Relaxed surfaces of FeCo3B4 (Pm)

Miller indices refer to the conventional cell with roughly a = 3.9 Å, b = 3.0 Å, c = 5.2 Å, beta = 90.6°. A slab's termination, or an adsorbate's site, needn't be the most stable one. Unless it was free, the lattice is the bulk crystal's, which may come from another functional.

A (012) slab (24 B, 18 Co and 6 Fe atoms, net moment 7.4 μB), relaxed in PBEsol with the first 16 atoms held:
48
Lattice="3.8994 0 0 -0.0213 7.9322 0 0 0 24.6418" pbc="T T F"
B 0.009 3.509 10.982
B 2.9 7.49 11
Co 2.94 1.664 11.145
Fe 3.875 5.621 11.135
Co 0.988 0.022 11.548
Co 1.942 3.995 11.556
B 0.986 2.132 11.699
B 1.936 6.103 11.704
B 0.009 1.199 12.938
B 2.9 5.181 12.956
Fe 3.875 3.312 13.091
Co 2.919 7.287 13.101
Co 1.942 1.685 13.512
Co 0.967 5.645 13.504
B 1.936 3.794 13.66
B 0.965 7.755 13.655
B 3.897 0.162 7.132
B 2.967 4.162 7.16
Fe 3.892 2.238 7.321
Co 2.974 6.239 7.347
Co 1.962 0.632 7.646
B 1.965 2.764 7.637
B 1.007 6.709 7.638
Co 0.996 4.599 7.656
B 2.905 1.876 9.046
B 0.02 5.824 9.029
Co 2.957 3.96 9.197
Fe 3.86 7.93 9.176
Co 1 2.345 9.585
Co 1.929 6.32 9.597
B 1.939 0.481 9.735
B 1.001 4.444 9.737
B 2.912 2.88 14.923
B 3.877 6.829 14.9
Fe 3.868 0.994 15.07
Co 2.932 4.968 15.053
Co 1.912 7.34 15.449
Co 0.974 3.355 15.463
B 1.952 1.488 15.625
B 0.951 5.448 15.606
B 2.915 0.609 17.044
Co 2.914 2.73 16.992
B 3.856 4.58 17.02
Fe 3.861 6.709 16.953
Co 0.994 1.113 17.318
Co 1.883 5.066 17.297
B 0.987 3.182 17.496
B 1.885 7.133 17.484

A (112) slab (24 B, 18 Co and 6 Fe atoms, net moment 8 μB), relaxed in PBEsol with the first 16 atoms held:
48
Lattice="4.9359 0 0 -1.2418 7.0195 0 0 0 23.801" pbc="T T F"
Co 3.564 3.365 10.562
B -0.446 5.263 10.698
B 0.155 2.031 10.937
Co 1.237 6.478 11.001
B 3.401 1.356 11.133
Co 1.098 3.915 11.078
B 2.79 5.106 11.368
Fe 3.692 7.018 11.492
Co 1.708 1.732 12.309
B 2.634 3.63 12.445
B 3.236 0.398 12.684
Co -0.618 4.845 12.747
Co 4.178 2.282 12.824
B 0.304 6.742 12.879
B 0.935 3.473 13.114
Fe 1.836 5.385 13.239
Co 2.3 6.575 7.242
B 4.444 1.423 7.267
B 3.848 5.285 7.453
Co 1.169 2.708 7.586
B 2.263 4.534 7.611
Co 1.01 0.162 7.652
B 2.727 1.356 7.727
Fe 3.669 3.189 8.016
Co 0.504 4.999 8.642
B 1.376 6.888 8.932
B 2.004 3.666 9.191
Co 4.308 1.075 9.298
B 0.296 3.004 9.376
Co 2.971 5.518 9.365
B -0.294 6.719 9.614
Fe 1.85 1.628 9.728
Co 4.804 0.101 14.053
B 0.78 2.004 14.188
B 0.151 5.759 14.449
Co 2.357 0.643 14.526
Co 2.431 3.225 14.468
B 3.372 5.103 14.625
B 4.049 1.829 14.861
Fe -0.058 3.734 15.122
Co 1.69 5.531 15.806
B 3.925 0.352 16.069
Co 0.735 1.568 16.16
B 3.119 4.223 16.191
Co -0.74 6.042 16.221
B 1.523 3.485 16.362
B 2.198 0.264 16.534
Fe 3.149 2.184 16.604

A (11-2) slab (24 B, 18 Co and 6 Fe atoms, net moment 9.4 μB), relaxed in PBEsol with the first 16 atoms held:
48
Lattice="4.9359 0 0 1.2083 7.0017 0 0 0 23.8313" pbc="T T F"
Co 0.484 0.995 10.571
B 2.605 6.097 10.69
B 2.021 2.339 10.95
Fe 4.303 4.881 11.005
Co 2.95 0.443 11.083
B 5.257 2.996 11.154
B 5.852 6.245 11.377
Co 1.849 4.354 11.509
Co 3.564 2.623 12.322
B 4.477 0.724 12.44
B 5.101 3.967 12.701
Co 1.095 2.071 12.834
Fe 2.448 6.509 12.756
B 3.401 4.624 12.904
B 2.788 0.872 13.128
Co 4.929 5.982 13.26
B 1.313 2.944 7.234
Co 5.367 4.794 7.258
Fe 2.996 1.657 7.532
B 1.989 6.087 7.46
Co 2.821 4.198 7.649
B 5.338 6.818 7.633
B 4.552 3.001 7.757
Co 0.606 1.164 7.991
Co 3.569 6.371 8.666
B 4.412 4.477 8.931
B 3.866 0.727 9.186
Fe 1.184 3.271 9.288
B 2.158 1.354 9.401
Co 1.092 5.852 9.366
B 2.763 4.63 9.628
Co 3.693 2.723 9.752
Co 1.724 4.244 14.082
B 2.626 2.337 14.181
Fe 4.294 1.111 14.479
B 3.262 5.615 14.471
Co 4.206 3.697 14.556
B 1.533 6.248 14.654
B 0.958 2.505 14.861
Co 1.829 0.609 15.192
Co 4.8 5.845 15.846
B 0.836 4.016 16.073
B 0.095 0.145 16.233
Fe 2.582 2.779 16.185
Co 2.367 5.323 16.251
B 3.442 0.858 16.391
Co 4.992 2.213 16.569
B 4.065 4.092 16.569

A (111) slab (20 B, 15 Co and 5 Fe atoms, net moment 6.7 μB), relaxed in PBEsol with the first 14 atoms held:
40
Lattice="4.9359 0 0 1.8387 5.6625 0 0 0 24.569" pbc="T T F"
B 5.871 3.803 10.466
Co 4.178 2.58 10.558
B 3.236 0.745 11.005
B 1.546 0.163 11.399
B 5.715 2.731 11.946
Co 2.462 3.98 11.859
Fe 4.917 4.646 12.16
Co 4.789 0.884 12.401
B 4.015 2.788 12.631
Co 2.323 1.565 12.723
B 3.219 5.393 13.17
B 6.465 4.81 13.564
Co 5.543 2.965 14.024
B 3.859 1.716 14.11
B 5.223 2.101 7.221
Co 4.247 0.396 7.634
B 4.479 4.765 7.669
Fe 1.788 0.971 7.886
Co 3.576 2.884 8.02
B 2.76 4.778 8.163
Co 6.001 3.59 8.314
B 5.08 1.776 8.925
B 3.377 1.167 9.255
B 2.621 3.745 9.711
Co 4.32 4.978 9.711
Fe 1.85 5.639 9.998
Co 1.713 1.92 10.23
Fe 3.055 3.611 14.32
Co 4.761 5.552 14.554
Co 0.47 0.573 14.863
B 2.171 1.775 14.851
B 6.325 4.388 15.319
B 4.603 3.772 15.639
Co 3.716 1.924 16.259
B 2.017 0.725 16.418
Fe 1.195 2.634 16.537
Co 2.963 4.553 16.668
B 0.29 0.724 16.903
Co 5.43 5.125 16.931
B 4.415 3.441 17.34

A (11-1) slab (20 B, 15 Co and 5 Fe atoms, net moment 7 μB), relaxed in PBEsol with the first 14 atoms held:
40
Lattice="4.9359 0 0 -1.8722 5.6515 0 0 0 24.5876" pbc="T T F"
B 1.546 1.178 10.458
Co -0.147 2.409 10.55
B -1.077 4.253 11.011
B 2.16 4.815 11.408
Fe 3.078 1.002 11.85
B 1.38 2.256 11.927
Co 0.623 0.344 12.167
Co 0.467 4.099 12.403
B -0.309 2.184 12.627
Co 2.933 3.415 12.719
B 2.004 5.259 13.18
B 2.176 0.169 13.577
Fe 1.223 2.008 14.019
B -0.475 3.262 14.096
B 0.982 2.874 7.225
B 0.159 0.236 7.639
Fe -0.088 4.585 7.585
Co 2.425 4.038 7.883
Co 4.231 2.09 8.013
B 3.388 0.205 8.18
Co 1.688 1.388 8.317
B 0.767 3.239 8.919
B -0.947 3.81 9.257
Fe 4.921 0.017 9.709
B 3.225 1.257 9.696
Co 0.609 5.009 10.001
Co 2.322 3.077 10.229
Co 3.696 1.374 14.33
Co -1.4 5.079 14.558
B 2.767 3.188 14.847
Co 1.083 4.407 14.868
B 2.039 0.616 15.338
B 0.304 1.181 15.651
Fe -0.607 3.029 16.234
B 2.626 4.244 16.4
Co 1.816 2.355 16.561
Co 3.587 0.426 16.707
B 0.896 4.228 16.899
Co -0.736 5.496 16.938
B 0.141 1.546 17.346

A (201) slab (24 B, 18 Co and 6 Fe atoms, net moment 8.3 μB), relaxed in PBEsol with the first 16 atoms held:
48
Lattice="3.0263 0 0 0 10.9855 0 0 0 24.041" pbc="T T F"
B 1.513 4.813 10.71
B 1.513 7.589 10.722
Co 1.513 1.389 10.977
Co 1.513 9.641 10.983
Fe 0 6.194 11.223
Co 0 3.446 11.255
B 0 0.009 11.5
B 0 8.26 11.511
B 1.513 0.02 12.53
B 1.513 2.796 12.542
Co 1.513 4.848 12.803
Co 1.513 7.581 12.797
Fe 0 1.401 13.043
Co 0 9.638 13.075
B 0 3.467 13.331
B 0 6.202 13.32
B 1.513 3.384 7.236
B 1.513 6.175 7.195
Co 1.513 8.22 7.331
Co 1.513 10.896 7.424
Co 0 2.16 7.644
Fe 0 4.744 7.567
B 0 6.848 7.651
B 0 9.603 7.794
B 1.513 1.386 8.885
B 1.513 9.547 8.885
Co 1.513 3.438 9.216
Co 1.513 6.158 9.181
Fe 0 0.017 9.386
Co 0 8.235 9.417
B 0 2.069 9.701
B 0 4.815 9.683
B 1.513 6.204 14.343
B 1.513 8.973 14.369
Co 1.513 0.025 14.628
Co 1.513 2.778 14.645
Fe 0 7.603 14.812
Co 0 4.866 14.865
B 0 1.448 15.141
B 0 9.653 15.184
B 1.513 1.388 16.236
B 1.513 4.235 16.42
Co 1.513 6.283 16.424
Co 1.513 8.82 16.436
Co 0 0.105 16.608
Fe 0 2.839 16.69
B 0 7.531 16.802
B 0 4.921 16.86

A (20-1) slab (24 B, 18 Co and 6 Fe atoms, net moment 9.1 μB), relaxed in PBEsol with the first 16 atoms held:
48
Lattice="3.0263 0 0 0 10.9553 0 0 0 24.0698" pbc="T T F"
B 0 1.356 10.736
B 0 9.572 10.72
Fe 0 4.795 10.973
Co 0 7.511 10.995
Co 1.513 10.95 11.245
Co 1.513 2.739 11.258
B 1.513 6.171 11.525
B 1.513 8.895 11.496
B 0 3.408 12.545
B 0 6.147 12.56
Co 0 1.347 12.82
Fe 0 9.586 12.798
Co 1.513 4.786 13.07
Co 1.513 7.531 13.083
B 1.513 2.731 13.321
B 1.513 0.007 13.35
B 0 0.074 7.185
B 0 2.7 7.246
Fe 0 6.197 7.345
Co 0 8.962 7.364
Co 1.513 1.452 7.613
Co 1.513 3.998 7.624
B 1.513 10.347 7.648
B 1.513 7.561 7.834
B 0 4.791 8.885
B 0 7.563 8.882
Fe 0 0.029 9.164
Co 0 2.741 9.233
Co 1.513 6.159 9.405
Co 1.513 8.92 9.427
B 1.513 1.368 9.709
B 1.513 4.116 9.681
B 0 8.196 14.369
B 0 10.953 14.363
Fe 0 3.42 14.638
Co 0 6.157 14.657
Co 1.513 1.352 14.878
Co 1.513 9.559 14.859
B 1.513 4.747 15.178
B 1.513 7.518 15.184
B 0 4.779 16.255
B 0 1.999 16.413
Co 0 10.903 16.4
Fe 0 8.343 16.496
Co 1.513 6.098 16.641
Co 1.513 3.369 16.72
B 1.513 1.286 16.867
B 1.513 9.734 16.865

A (011) slab (16 B, 12 Co and 4 Fe atoms, net moment 5.5 μB), relaxed in PBEsol with the first 12 atoms held:
32
Lattice="3.8994 0 0 -0.0213 5.9535 0 0 0 24.1867" pbc="T T F"
B 2.921 0.18 10.231
Co 0.988 0.799 10.596
Fe 3.875 4.413 10.972
B 1.936 5.054 11.351
B 0.009 2.367 11.522
Co 1.942 3.015 11.904
Co 2.94 0.678 12.282
B 0.986 1.303 12.651
B 2.9 4.595 12.837
Co 0.967 5.214 13.202
Fe 3.875 2.874 13.579
B 1.936 3.516 13.957
Co 2.888 3.648 7.283
B 0.948 4.216 7.498
B 2.935 1.717 7.679
Co 0.968 2.269 8.076
Fe 3.874 5.933 8.358
B 1.973 0.577 8.606
B 3.869 3.912 8.957
Co 1.922 4.582 9.29
Co 2.932 2.188 9.709
B 0.979 2.827 10.057
B 0.016 0.856 14.113
Co 1.95 1.516 14.475
Co 2.941 5.063 14.871
B 0.994 5.712 15.202
B 2.905 3.137 15.613
Co 0.981 3.706 15.833
Fe -0.001 1.417 16.08
B 1.926 2 16.513
B 0.025 5.393 16.66
Co 1.997 0.052 16.869

A (013) slab (28 B, 21 Co and 7 Fe atoms, net moment 11 μB), relaxed in PBEsol with the first 20 atoms held:
56
Lattice="3.8994 0 0 -0.0213 10.4265 0 0 0 24.6448" pbc="T T F"
B 0.986 4.257 10.678
Fe 3.875 7.79 10.779
Co 1.942 6.113 10.887
B 2.9 9.651 10.997
B 1.936 8.156 11.428
Co 2.94 1.266 11.534
Co 0.967 10.004 11.622
B 0.009 3.108 11.72
B 0.986 1.622 12.166
Fe 3.875 5.155 12.267
Co 1.942 3.478 12.375
B 2.9 7.016 12.485
B 1.936 5.521 12.916
Co 2.919 9.057 13.022
Co 0.967 7.369 13.11
B 0.009 0.473 13.208
B 0.965 9.414 13.654
Fe 3.875 2.52 13.755
Co 1.942 0.843 13.863
B 2.9 4.381 13.973
Co 2.985 9.312 7.246
B 0.021 0.625 7.358
B 1.012 9.606 7.731
Fe -0.001 2.612 7.894
Co 1.961 0.988 7.954
B 2.966 4.499 8.086
B 1.971 3.044 8.312
Co 2.974 6.477 8.629
B 0.052 8.287 8.607
Co 1.001 4.816 8.671
B 1.015 6.842 9.086
Co 1.93 8.683 9.345
Fe 3.852 10.414 9.339
B 2.921 1.877 9.527
B 1.935 0.357 9.94
Co 1.002 2.228 10.14
Co 2.956 3.891 10.061
B 0.017 5.756 10.237
B 1.944 2.868 14.395
Co 2.936 6.405 14.492
Co 0.974 4.745 14.598
B 3.867 8.274 14.694
B 0.966 6.767 15.126
Co 1.902 8.669 15.293
Fe 3.86 10.388 15.294
B 2.927 1.795 15.571
B 1.99 0.359 16.049
Co 1.001 2.182 16.019
Co 2.922 3.822 15.968
B 3.856 5.605 16.359
B 0.987 4.147 16.564
Fe 3.844 7.659 16.648
Co 1.883 6.003 16.709
B 2.873 9.447 16.935
B 1.888 7.967 17.236
Co 0.965 9.743 17.398

A (011) slab (16 B, 12 Co and 4 Fe atoms, net moment 5.3 μB), relaxed in PBEsol with the first 12 atoms held:
32
Lattice="3.8994 0 0 -0.0213 5.9535 0 0 0 24.1883" pbc="T T F"
B 0.009 2.367 10.226
Co 1.942 3.015 10.608
Co 2.94 0.678 10.986
B 0.986 1.303 11.355
B 2.9 4.595 11.541
Co 0.967 5.214 11.906
Fe 3.875 2.874 12.282
B 1.936 3.516 12.661
B 0.009 0.829 12.832
Co 1.942 1.477 13.214
Co 2.919 5.093 13.592
B 0.965 5.718 13.961
Fe 0.04 5.859 7.238
B 2.006 0.526 7.54
B -0.011 3.877 7.666
Co 1.954 4.488 8.069
Co 2.959 2.198 8.361
B 0.989 2.772 8.607
B 2.957 0.187 8.989
Co 1.009 0.817 9.308
Fe 3.878 4.385 9.703
B 1.937 5.032 10.066
B 2.894 3.076 14.133
Co 0.96 3.712 14.478
Fe 3.848 1.315 14.868
B 1.896 1.934 15.212
B 3.874 5.32 15.6
Co 1.894 5.88 15.847
Co 2.899 3.597 16.102
B 0.972 4.165 16.507
B 2.866 1.631 16.661
Co 0.917 2.229 16.882

A (211) slab (28 B, 21 Co and 7 Fe atoms, net moment 10.3 μB), relaxed in PBEsol with the first 24 atoms held:
56
Lattice="5.9535 0 0 2.8908 6.516 0 0 0 24.0711" pbc="T T F"
Fe 4.413 2.088 10.189
Co 6.635 3.705 10.216
B 2.838 0.744 10.436
B 3.523 5.642 10.426
B 2.367 2.513 10.539
B 4.599 4.165 10.529
Co 0.795 1.188 10.763
Co 7.437 6.085 10.758
Fe 2.874 4.176 11.749
Co 5.097 5.793 11.776
B 5.047 1.214 11.986
B 1.299 2.832 11.995
B 6.782 4.601 12.099
B 3.06 6.253 12.088
Co 3.008 1.657 12.317
Co 5.21 3.276 12.322
Co 0.668 1.365 13.336
Fe 7.29 6.264 13.308
B 3.509 3.302 13.546
B 4.585 1.825 13.648
B 5.715 4.92 13.555
B 2.353 0.173 13.659
Co 7.423 3.745 13.877
Co 3.672 5.364 13.882
Fe 4.412 4.512 7.201
Co 6.57 6.037 7.253
B 1.747 0.012 7.449
B 6.575 1.474 7.384
B 2.885 3.124 7.361
B 2.291 4.75 7.421
Co 6.726 3.469 7.631
Co 4.617 1.973 7.658
Co 2.277 1.602 8.528
Fe 2.917 6.439 8.473
B 5.056 3.552 8.893
B 7.261 5.148 8.886
B 3.954 0.454 8.974
B 6.145 2.065 9.007
Co 3.002 3.986 9.242
Co 5.214 5.635 9.248
Fe 2.887 1.795 14.816
Co 5.116 3.469 14.85
B 1.243 0.459 15.111
B 7.89 5.378 15.071
B 6.788 2.294 15.193
B 3.05 3.894 15.186
Co 5.181 1.002 15.587
Co 5.811 5.846 15.596
Co 3.455 5.473 16.421
Fe 7.325 3.954 16.459
B 3.471 0.965 16.635
B 5.778 2.678 16.674
B 5.173 4.304 16.734
B 7.468 5.985 16.707
Co 1.501 1.391 16.822
Co 3.679 2.934 16.817

A (101) slab (16 B, 12 Co and 4 Fe atoms, net moment 5.3 μB), relaxed in PBEsol with the first 14 atoms held:
32
Lattice="3.0263 0 0 0 6.4542 0 0 0 26.2169" pbc="T T F"
Co 1.513 5.608 10.944
B 0 0.599 11.058
B 1.513 3.567 11.272
B 0 4.432 11.84
B 1.513 0.899 12.043
Fe 0 2.369 12.146
Co 0 6.196 12.952
Co 1.513 4.144 13.265
Co 1.513 1.523 14.041
B 0 2.968 14.156
B 1.513 5.935 14.37
B 0 0.347 14.938
B 1.513 3.268 15.141
Fe 0 4.738 15.244
Co 1.513 5.815 7.262
Co 1.513 3.221 7.87
B 0 4.708 7.912
B 1.513 1.191 8.178
B 0 2.049 8.591
Fe 0 0.048 9.049
B 1.513 4.935 8.993
Co 0 3.829 9.844
Co 1.513 1.765 10.18
Co 0 2.12 16.038
Co 1.513 0.048 16.389
Co 1.513 3.826 17.141
B 0 5.364 17.204
B 1.513 1.848 17.596
B 0 2.705 18.036
Fe 0 0.667 18.327
B 1.513 5.595 18.301
Co 0 4.497 18.94
